Relaxed crystal structures

Li6NBr3 (Fm-3m), relaxed in PBE:
{"group": "Fm-3m", "cell": {"a": 9.01}, "sites": [["N", "4a", 0, 0, 0], ["Br", "4b", 0.5, 0.5, 0.5], ["Br", "8c", 0.25, 0.25, 0.25], ["Li", "24e", 0.2109, 0, 0]]}

Li5NBr2 (P4/mmm), relaxed in PBE:
{"group": "P4/mmm", "cell": {"a": 6.569, "c": 3.843}, "sites": [["N", "1a", 0, 0, 0], ["Li", "1b", 0, 0, 0.5], ["Li", "4j", 0.2001, 0.2001, 0], ["Br", "2e", 0, 0.5, 0.5]]}

Li7O2Br3 (I4/mmm), relaxed in PBE:
{"group": "I4/mmm", "cell": {"a": 3.807, "c": 25.158}, "sites": [["Br", "2a", 0, 0, 0], ["Li", "2b", 0, 0, 0.5], ["Br", "4e", 0, 0, 0.3867], ["Li", "4e", 0, 0, 0.123], ["O", "4e", 0, 0, 0.2005], ["Li", "8g", 0, 0.5, 0.1993]]}

Li7O2Br3 (I4/mmm), relaxed in PBE:
{"group": "I4/mmm", "cell": {"a": 3.935, "c": 26.184}, "sites": [["Br", "2b", 0, 0, 0.5], ["Br", "4e", 0, 0, 0.3061], ["O", "4e", 0, 0, 0.0759], ["Li", "2a", 0, 0, 0], ["Li", "8g", 0, 0.5, 0.0771], ["Li", "4d", 0, 0.5, 0.25]]}

Li7O2Br3 (Cmmm), relaxed in PBE:
{"group": "Cmmm", "cell": {"a": 3.847, "b": 24.755, "c": 3.828}, "sites": [["Br", "2a", 0, 0, 0], ["Li", "2c", 0.5, 0, 0.5], ["Br", "4j", 0.5, 0.1138, 0.5], ["Li", "4i", 0, 0.1234, 0], ["O", "4i", 0, 0.2021, 0], ["Li", "4i", 0.5, 0.2192, 0], ["Li", "4j", 0, 0.1906, 0.5]]}
